Relaxed structures from a DFT study of one Ar atom in amorphous AlN

They can include metastable forms, forms that only their symmetry keeps from distorting, and reference structures, such as a clean host or a free molecule. Many lattices were held, and may come from another functional. Learned potentials proposed many of the starting structures, and made any amorphous part.

A cell of the film with one added Ar (54 Al, 1 Ar and 54 N atoms), relaxed in r2SCAN+rVV10:
109
Lattice="10.48 -0.0149 0.0319 -0.0149 10.6329 0.0614 0.0319 0.0614 10.5229" pbc="T T T"
N 4.495 6.891 0.08
Al 6.429 7.044 0.089
Al 0.668 0.798 0.267
Ar 4.126 2.216 0.458
Al 9.414 5.559 0.627
N 10.088 9.836 0.679
N 7.459 0.857 0.885
N 8.211 4.198 0.918
N 9.108 7.269 1.062
N 3.075 9.362 1.174
Al 8.222 9.589 1.249
Al 2.217 4.269 1.354
Al 9.638 3.237 1.541
Al 6.483 4.416 1.554
Al 1.236 6.586 1.633
N 0.39 4.898 1.709
N 6.457 6.246 1.879
Al 4.632 6.583 1.925
N 1.417 0.802 2.034
N 2.934 5.818 2.252
Al 0.494 9.736 2.293
Al 6.572 1.455 2.371
Al 3.082 0.034 2.46
N 4.894 0.498 2.532
Al 7.951 7.143 2.534
N 2.628 3.186 2.848
N 5.844 3.217 2.761
N 1.059 7.937 2.788
N 7.513 9.002 2.935
Al 4.268 2.29 3.083
Al 2.831 8.276 3.062
N 4.597 7.796 3.327
Al 5.672 9.373 3.267
Al 1.148 2.111 3.404
N 9.904 3.032 3.396
Al 10.307 4.935 3.615
Al 2.8 4.787 3.872
N 9.046 6.37 3.898
N 10.089 9.872 3.91
N 7.441 1.103 3.975
Al 10.22 7.906 4.149
N 2.649 9.82 4.123
Al 8.346 10.121 4.261
Al 8.522 2.495 4.547
Al 5.657 3.725 4.598
N 4.597 2.159 4.873
N 1.238 5.207 4.856
N 4.271 4.982 5.041
Al 4.851 6.792 4.964
N 1.486 1.558 5.136
N 5.603 9.736 5.104
Al 1.034 10.166 5.121
Al 5.962 0.94 5.163
N 7.357 3.922 5.276
Al 8.062 5.692 5.408
Al 3.818 9.474 5.476
N 0.542 8.172 5.727
N 6.565 6.812 5.809
Al 1.729 6.852 5.792
Al 3.16 1.743 5.899
N 3.472 7.677 5.939
Al 6.744 8.67 6.095
N 8.326 9.583 6.132
N 9.044 1.902 6.229
Al 0.303 1.689 6.579
Al 0.513 4.745 6.64
N 9.292 5.41 6.746
N 3.673 0.112 6.866
N 6.452 1.53 6.868
Al 7.714 3.028 6.928
Al 3.704 4.655 6.879
Al 9.95 8.974 6.998
N 0.589 10.492 7.048
Al 8.042 0.537 7.059
N 1.941 5.849 7.439
N 3.583 2.862 7.467
N 0.72 3.15 7.708
Al 6.162 6.659 7.7
Al 3.317 7.193 7.722
Al 4.896 1.538 7.806
N 6.169 8.552 7.861
N 4.558 5.825 8.01
Al 2.1 10.337 8.033
Al 4.713 9.59 8.149
Al 9.063 6.292 8.324
N 9.456 8.124 8.585
N 8.109 3.105 8.745
N 3.106 8.806 8.722
N 8.03 0.152 8.847
Al 2.229 2.808 8.791
Al 7.783 8.924 8.878
Al 9.912 3.501 9.032
N 7.325 6.186 9.067
N 4.967 0.355 9.287
Al 1.397 5.702 9.305
N 2.063 0.925 9.45
N 10.114 5.27 9.464
Al 7.276 4.397 9.722
Al 4.334 5.237 9.798
Al 8.443 1.604 9.935
N 2.547 4.35 9.997
Al 6.526 10.631 10.166
Al 10.226 8.215 10.347
Al 3.434 10.65 10.344
N 1.415 7.233 10.397
Al 3.07 8.053 10.445
N 10.112 2.311 10.529
N 5.663 4.272 10.458
N 6.993 8.89 10.575

A cell of the film with one added Ar (54 Al, 1 Ar and 54 N atoms), relaxed in r2SCAN+rVV10:
109
Lattice="10.48 -0.0149 0.0319 -0.0149 10.6329 0.0614 0.0319 0.0614 10.5229" pbc="T T T"
N 5.467 4.041 0.202
Al 6.369 7.18 0.224
N 7.038 8.892 0.188
Al 3.642 0.26 0.288
Al 0.777 0.875 0.358
Al 9.496 5.492 0.517
N 10.144 9.9 0.789
N 8.237 4.207 0.927
N 7.531 0.88 0.968
N 9.38 7.163 1.15
N 2.954 9.361 1.1
Al 2.159 4.28 1.239
Al 8.302 9.717 1.351
Al 4.641 2.996 1.544
Al 9.621 3.17 1.552
N 4.631 1.117 1.664
Al 6.672 4.607 1.75
N 0.379 4.791 1.665
Al 1.186 6.682 1.657
Al 4.479 6.666 1.89
N 6.441 6.408 1.962
N 1.433 1.012 2.145
N 2.854 5.816 2.135
Al 6.46 1.443 2.364
Al 0.589 9.904 2.396
N 3.038 3.224 2.483
Al 8.128 7.062 2.495
N 6.059 3.276 2.759
N 1.076 8.097 2.891
Al 2.912 8.846 2.861
Al 3.236 1.328 3.011
N 7.896 8.895 3.056
N 4.409 7.867 3.251
N 9.699 2.963 3.427
Al 10.334 4.752 3.554
Al 0.519 1.623 3.687
Al 2.88 4.681 3.655
Al 6.105 8.494 3.699
N 9.043 6.124 3.899
N 7.326 1.018 3.969
Al 10.213 7.573 4.104
N 10.253 10.488 4.066
N 2.692 10.148 4.258
Al 8.449 10.182 4.374
Al 5.467 3.488 4.484
N 4.457 1.854 4.583
Al 8.294 2.49 4.57
N 1.343 5.091 4.676
Al 4.605 6.726 4.787
N 6.388 7.068 4.893
N 4.23 4.861 4.984
Al 5.873 0.777 5.132
N 5.682 9.595 5.153
Al 1.08 9.794 5.195
N 1.459 2.16 5.301
Al 7.625 5.777 5.253
N 7.15 3.881 5.373
Al 3.886 9.43 5.483
Al 1.721 6.672 5.743
N 0.425 8.008 5.696
Al 3.175 1.615 5.855
N 3.381 7.624 5.868
Al 1.399 3.883 6.237
Al 6.896 8.371 6.19
N 8.364 9.538 6.178
N 8.953 1.848 6.26
Ar 9.706 4.711 6.407
Al 0.231 1.54 6.666
N 6.34 1.43 6.841
N 3.712 0.07 6.926
Al 3.918 4.595 6.867
N 7.882 6.514 6.927
Al 7.505 2.897 6.978
N 0.718 10.379 7.031
Al 7.941 0.46 7.062
Al 9.927 8.908 7.058
N 2.088 5.628 7.308
N 3.617 2.825 7.404
Al 3.417 7.095 7.63
Al 4.829 1.415 7.847
N 0.771 2.94 7.808
N 6.193 8.469 7.948
N 4.719 5.75 8.018
Al 6.358 6.576 7.99
Al 2.204 10.305 8.174
Al 4.722 9.517 8.279
Al 8.849 6.452 8.496
N 3.11 8.65 8.608
N 9.462 8.204 8.725
Al 2.312 2.73 8.846
N 8.034 3.134 8.761
N 7.982 0.192 8.874
Al 9.919 3.455 9.006
Al 7.783 8.996 8.977
Al 1.399 5.663 9.159
N 10.074 5.269 9.263
N 4.962 0.335 9.382
N 7.277 6.139 9.53
N 2.228 0.96 9.61
Al 4.325 5.231 9.84
N 2.576 4.33 9.919
Al 7.187 4.303 9.892
Al 8.46 1.589 9.961
Al 6.517 0.049 10.235
N 1.416 7.17 10.343
Al 3.033 8.101 10.38
Al 10.312 8.271 10.428
N 10.104 2.305 10.514
N 4.53 6.969 10.574

A cell of the film with one added Ar (54 Al, 1 Ar and 54 N atoms), relaxed in r2SCAN+rVV10:
109
Lattice="10.48 -0.0149 0.0319 -0.0149 10.6329 0.0614 0.0319 0.0614 10.5229" pbc="T T T"
N 4.516 7.01 0.091
Al 6.405 7.173 0.159
N 7.037 8.922 0.173
Al 3.612 0.293 0.303
Al 0.719 0.879 0.304
N 5.406 4.356 0.48
Al 9.552 5.496 0.728
N 10.2 9.804 0.696
N 7.505 1.295 0.887
N 8.189 4.299 0.988
N 9.146 7.279 1.076
N 2.993 9.378 1.206
Al 2.08 4.219 1.32
Al 8.513 9.14 1.286
Al 8.934 2.683 1.478
N 4.584 1.215 1.66
Al 4.561 3.131 1.715
Al 1.409 6.643 1.732
N 0.458 5.019 1.8
Al 6.64 4.657 1.858
Al 4.573 6.594 1.921
N 1.422 0.977 2.046
N 6.468 6.459 1.978
N 2.979 5.748 2.2
Al 0.709 9.827 2.301
Al 6.372 1.506 2.353
N 2.922 3.204 2.621
Al 8.084 7.019 2.591
N 6.031 3.318 2.868
N 1.135 8.029 2.88
Al 2.962 8.739 2.933
Al 3.148 1.284 3.047
N 7.785 8.853 3.054
N 9.56 2.897 3.295
N 4.518 7.738 3.375
Al 0.402 1.56 3.509
Al 10.249 4.691 3.517
Al 5.995 8.781 3.481
Al 2.772 4.689 3.79
N 7.272 0.971 3.916
N 9.013 6.13 3.912
N 10.196 10.402 3.879
Al 10.35 7.469 4.146
N 2.73 10.087 4.185
Al 8.445 10.151 4.29
N 4.42 1.842 4.604
Al 8.227 2.465 4.553
Al 5.408 3.497 4.59
N 1.149 5.181 4.79
Al 4.749 6.666 5.009
Al 5.843 0.792 5.121
N 1.37 1.659 5.107
N 4.157 4.866 5.072
N 5.617 9.576 5.09
Al 1.066 10.147 5.163
N 7.127 3.844 5.378
Al 7.953 5.567 5.461
Al 3.808 9.413 5.509
N 0.498 8.181 5.658
Al 3.065 1.661 5.818
Al 1.727 6.822 5.771
N 6.494 6.754 5.845
N 3.432 7.611 5.95
N 8.334 9.54 6.135
N 8.934 1.869 6.216
Al 6.752 8.6 6.186
Al 0.226 1.68 6.591
Al 0.435 4.721 6.619
N 6.335 1.418 6.812
N 9.216 5.423 6.786
Al 3.599 4.568 6.895
Al 7.945 0.485 7.022
Al 7.577 2.963 6.975
Al 9.955 8.964 7.018
N 3.646 10.639 6.968
N 0.624 10.483 7.105
N 3.447 2.75 7.323
N 1.879 5.799 7.413
Al 4.753 1.299 7.742
N 0.629 3.14 7.723
Al 3.256 7.117 7.724
Al 6.096 6.598 7.774
N 6.177 8.492 7.947
N 4.496 5.722 8.084
Al 2.141 10.335 8.175
Al 8.988 6.268 8.395
Al 4.67 9.454 8.355
N 9.425 8.11 8.617
N 3.018 8.679 8.666
N 7.96 0.164 8.833
Al 2.192 2.757 8.766
N 8.011 3.2 8.783
Al 7.773 8.964 8.944
Al 9.859 3.538 9.054
Ar 5.323 2.822 9.212
N 7.224 6.159 9.204
Al 1.382 5.671 9.308
N 4.949 0.222 9.416
N 10.093 5.288 9.506
N 2.187 0.994 9.578
Al 8.447 1.605 9.773
Al 7.199 4.435 9.937
Al 4.231 5.334 9.944
N 2.54 4.304 9.977
Al 6.565 0.095 10.28
Al 10.355 8.176 10.321
N 1.462 7.18 10.432
Al 3.05 8.167 10.443
N 10.03 2.292 10.482

A cell of the film with one added Ar (54 Al, 1 Ar and 54 N atoms), relaxed in r2SCAN+rVV10:
109
Lattice="10.48 -0.0149 0.0319 -0.0149 10.6329 0.0614 0.0319 0.0614 10.5229" pbc="T T T"
Al 6.477 7.085 0.112
N 7.007 8.863 0.146
Al 0.639 0.681 0.223
N 5.496 4.045 0.183
Al 3.594 0.281 0.34
Al 9.595 5.455 0.713
N 10.166 9.705 0.74
N 7.435 1.217 0.874
Ar 1.055 2.973 0.869
N 8.251 4.194 0.865
N 9.093 7.223 1.028
N 3.193 9.283 1.181
Al 2.353 4.551 1.331
Al 8.47 9.064 1.264
Al 8.844 2.51 1.37
Al 4.605 3.039 1.574
N 4.552 1.155 1.724
Al 6.675 4.549 1.692
Al 1.436 6.817 1.725
N 0.542 5.229 1.848
N 6.487 6.332 1.9
Al 4.647 6.727 1.91
N 1.452 0.802 2.066
N 3.04 5.969 2.273
Al 6.344 1.457 2.364
Al 0.579 9.797 2.392
N 3.066 3.349 2.597
Al 8.074 6.966 2.593
N 6.05 3.284 2.761
N 1.15 8.102 2.949
Al 3.008 8.81 2.945
N 7.792 8.828 3.043
Al 3.165 1.348 3.11
N 9.606 2.845 3.185
Al 10.267 4.65 3.441
N 4.623 7.826 3.383
Al 0.466 1.536 3.538
Al 6.024 8.934 3.504
Al 2.821 4.793 3.795
N 7.288 0.949 3.91
N 9.02 6.056 3.881
N 10.21 10.448 3.973
Al 0.034 7.188 4.165
N 2.762 10.111 4.26
Al 8.47 10.122 4.307
Al 8.283 2.449 4.48
Al 5.43 3.54 4.482
N 4.461 1.896 4.614
N 1.152 5.345 4.746
Al 4.822 6.725 4.989
N 1.485 1.897 5.077
N 4.21 4.919 5.056
N 5.661 9.644 5.141
Al 5.87 0.855 5.158
Al 1.082 9.951 5.155
N 7.166 3.841 5.272
Al 7.995 5.55 5.425
Al 3.864 9.48 5.564
N 0.507 8.128 5.669
N 6.571 6.777 5.82
Al 1.822 6.868 5.839
Al 3.152 1.719 5.876
N 3.506 7.665 5.956
N 8.37 9.543 6.141
N 8.988 1.874 6.167
Al 6.789 8.618 6.185
Al 0.303 1.693 6.524
Al 0.499 4.734 6.619
N 6.383 1.482 6.828
N 9.257 5.382 6.765
Al 7.595 2.978 6.873
Al 3.707 4.61 6.884
N 3.748 0.113 6.952
Al 7.98 0.497 7
Al 9.977 8.954 7.018
N 0.7 10.474 7.038
N 3.613 2.831 7.437
N 1.965 5.821 7.41
N 0.714 3.13 7.716
Al 6.184 6.611 7.725
Al 3.395 7.158 7.731
Al 4.871 1.471 7.872
N 6.171 8.499 7.931
N 4.609 5.753 8.002
Al 2.201 10.364 8.156
Al 4.732 9.587 8.336
Al 9.045 6.21 8.389
N 9.44 8.079 8.603
N 7.966 3.159 8.665
N 3.123 8.725 8.657
N 7.881 0.089 8.781
Al 2.287 2.796 8.787
Al 7.765 8.921 8.919
Al 9.846 3.426 8.999
N 7.281 6.113 9.153
Al 1.448 5.697 9.291
N 4.976 0.393 9.444
N 10.168 5.197 9.489
N 2.179 0.972 9.583
Al 8.241 1.575 9.645
Al 7.18 4.334 9.8
Al 4.388 5.251 9.803
N 2.694 4.442 9.936
N 9.836 1.994 10.279
Al 10.337 8.131 10.309
N 1.489 7.229 10.397
Al 3.148 8.121 10.398
Al 6.517 10.663 10.374
N 4.62 6.961 10.561

A cell of the film (54 Al and 54 N atoms), relaxed in r2SCAN+rVV10:
108
Lattice="10.48 -0.0149 0.0319 -0.0149 10.6329 0.0614 0.0319 0.0614 10.5229" pbc="T T T"
N 4.49 6.874 0.065
Al 6.412 7.069 0.072
Al 3.711 0.353 0.173
Al 0.719 0.815 0.305
Al 9.42 5.543 0.59
N 10.111 9.832 0.667
N 7.487 0.844 0.892
N 8.201 4.193 0.888
N 9.153 7.253 1.04
Al 8.25 9.592 1.236
Al 2.177 4.277 1.327
N 3.132 9.369 1.278
Al 9.623 3.236 1.537
Al 6.476 4.426 1.521
Al 1.223 6.609 1.634
N 0.363 4.909 1.698
N 4.516 0.993 1.849
N 6.468 6.263 1.833
Al 4.612 6.521 1.896
N 1.338 0.804 2.096
Al 6.452 1.528 2.247
N 2.913 5.808 2.225
Al 0.476 9.729 2.309
Al 3.008 0.124 2.53
Al 8.021 7.075 2.486
N 2.513 3.241 2.837
N 5.843 3.306 2.773
N 1.078 7.947 2.82
Al 4.181 2.489 2.873
N 7.609 8.929 2.934
Al 2.874 8.339 2.994
Al 1.088 2.121 3.431
N 9.86 3.04 3.395
N 4.581 7.649 3.367
Al 5.863 8.925 3.403
Al 10.295 4.932 3.611
N 7.356 1.086 3.879
Al 2.748 4.816 3.862
N 9.046 6.359 3.908
N 10.094 9.873 3.943
Al 10.227 7.91 4.174
N 2.711 9.835 4.156
Al 8.352 10.143 4.264
Al 8.459 2.482 4.505
Al 5.617 3.67 4.599
N 4.543 2.052 4.682
N 1.209 5.225 4.863
Al 4.815 6.702 5.024
N 5.617 9.696 5.043
Al 5.938 0.922 5.121
N 1.474 1.538 5.146
N 4.225 4.916 5.055
Al 1.065 10.167 5.153
N 7.32 3.907 5.272
Al 8.045 5.671 5.405
Al 3.836 9.444 5.527
N 6.553 6.808 5.823
Al 1.728 6.859 5.806
N 0.554 8.196 5.753
Al 3.178 1.71 5.86
N 3.477 7.648 5.956
Al 6.748 8.665 6.137
N 8.325 9.589 6.138
N 9.04 1.879 6.182
Al 0.305 1.676 6.599
Al 0.508 4.733 6.65
N 9.268 5.371 6.747
N 6.433 1.535 6.821
N 3.725 0.109 6.897
Al 7.736 3.035 6.91
Al 3.666 4.638 6.892
Al 8.023 0.547 7.046
Al 9.981 9.005 7.036
N 0.648 10.506 7.15
N 3.586 2.843 7.425
N 1.941 5.832 7.44
N 0.738 3.131 7.721
Al 6.146 6.646 7.721
Al 3.322 7.179 7.744
Al 4.905 1.548 7.826
N 6.154 8.559 7.887
N 4.555 5.791 8.016
Al 2.177 10.372 8.175
Al 9.049 6.271 8.323
Al 4.7 9.608 8.263
N 9.446 8.106 8.581
N 8.126 3.085 8.731
N 3.112 8.766 8.707
N 8.049 0.155 8.831
Al 2.278 2.795 8.822
Al 7.795 8.929 8.874
Al 9.931 3.493 9.035
N 7.306 6.152 9.082
N 5.004 0.43 9.344
Al 1.418 5.708 9.311
N 10.134 5.266 9.443
N 2.226 0.995 9.616
Al 7.235 4.341 9.709
Al 4.336 5.173 9.811
Al 8.477 1.594 9.933
N 2.559 4.328 9.998
Al 6.568 10.654 10.154
Al 10.255 8.21 10.329
N 1.441 7.249 10.398
N 10.127 2.307 10.535
N 5.614 4.111 10.46
Al 3.091 8.14 10.461
N 7.009 8.901 10.574

A cell of the film (54 Al and 54 N atoms), relaxed in r2SCAN+rVV10:
108
Lattice="10.48 -0.0149 0.0319 -0.0149 10.6329 0.0614 0.0319 0.0614 10.5229" pbc="T T T"
Al 6.418 7.128 0.102
N 7.014 8.908 0.148
N 5.442 4.026 0.185
Al 3.65 0.284 0.326
Al 0.749 0.86 0.314
Al 9.537 5.478 0.685
N 10.194 9.792 0.707
N 7.566 1.264 0.908
N 8.194 4.247 0.889
N 9.125 7.263 1.048
N 3.13 9.321 1.181
Al 2.1 4.244 1.301
Al 8.493 9.12 1.268
Al 8.965 2.668 1.454
Al 4.557 3.017 1.592
N 4.611 1.129 1.725
Al 6.614 4.568 1.692
Al 1.424 6.663 1.699
N 0.465 5.038 1.765
N 6.453 6.357 1.883
Al 4.579 6.628 1.903
N 1.457 0.923 2.058
N 2.994 5.761 2.184
Al 0.645 9.822 2.337
Al 6.4 1.495 2.357
N 2.944 3.195 2.572
Al 8.048 6.984 2.563
N 5.991 3.314 2.777
N 1.148 8.041 2.868
Al 2.986 8.76 2.925
N 7.765 8.842 3.038
Al 3.176 1.279 3.102
N 9.605 2.892 3.266
N 4.566 7.757 3.363
Al 0.462 1.574 3.522
Al 10.258 4.685 3.475
Al 5.98 8.88 3.478
Al 2.799 4.698 3.757
N 7.289 0.982 3.928
N 9.012 6.109 3.876
N 10.211 10.442 3.915
Al 10.423 7.346 4.152
N 2.759 10.09 4.207
Al 8.459 10.146 4.29
Al 8.281 2.461 4.531
Al 5.432 3.526 4.521
N 4.451 1.885 4.63
N 1.156 5.254 4.747
N 4.177 4.888 5.045
Al 4.781 6.698 4.993
N 1.462 1.733 5.113
N 5.638 9.626 5.109
Al 5.869 0.843 5.165
Al 1.09 10.101 5.163
N 7.157 3.843 5.315
Al 7.971 5.567 5.429
Al 3.84 9.468 5.548
N 0.511 8.174 5.642
N 6.529 6.775 5.832
Al 1.78 6.852 5.786
Al 3.148 1.706 5.896
N 3.472 7.654 5.95
N 8.358 9.561 6.137
N 8.987 1.881 6.191
Al 6.776 8.623 6.179
Al 0.283 1.693 6.569
Al 0.47 4.737 6.607
N 6.388 1.474 6.85
N 9.234 5.401 6.759
Al 7.617 2.984 6.931
Al 3.662 4.607 6.885
N 3.736 0.102 6.952
Al 7.995 0.512 7.033
Al 9.976 8.966 7.01
N 0.677 10.481 7.087
N 3.587 2.828 7.445
N 1.921 5.826 7.401
N 0.696 3.145 7.712
Al 6.129 6.62 7.749
Al 3.325 7.164 7.728
Al 4.865 1.479 7.878
N 6.185 8.525 7.94
N 4.538 5.754 8.038
Al 2.19 10.367 8.183
Al 4.73 9.591 8.343
Al 9.001 6.25 8.372
N 9.435 8.099 8.6
N 8.043 3.137 8.729
N 3.112 8.735 8.671
N 8.009 0.148 8.834
Al 2.246 2.776 8.808
Al 7.787 8.964 8.931
Al 9.894 3.525 9.034
N 7.239 6.11 9.159
Al 1.407 5.687 9.29
N 5.02 0.402 9.438
N 10.122 5.281 9.471
N 2.22 0.993 9.599
Al 8.489 1.589 9.766
Al 7.156 4.315 9.812
Al 4.285 5.214 9.85
N 2.546 4.318 9.97
Al 6.612 0.121 10.294
Al 10.356 8.172 10.311
N 1.48 7.205 10.4
Al 3.11 8.129 10.415
N 10.072 2.278 10.464
N 4.563 6.952 10.57
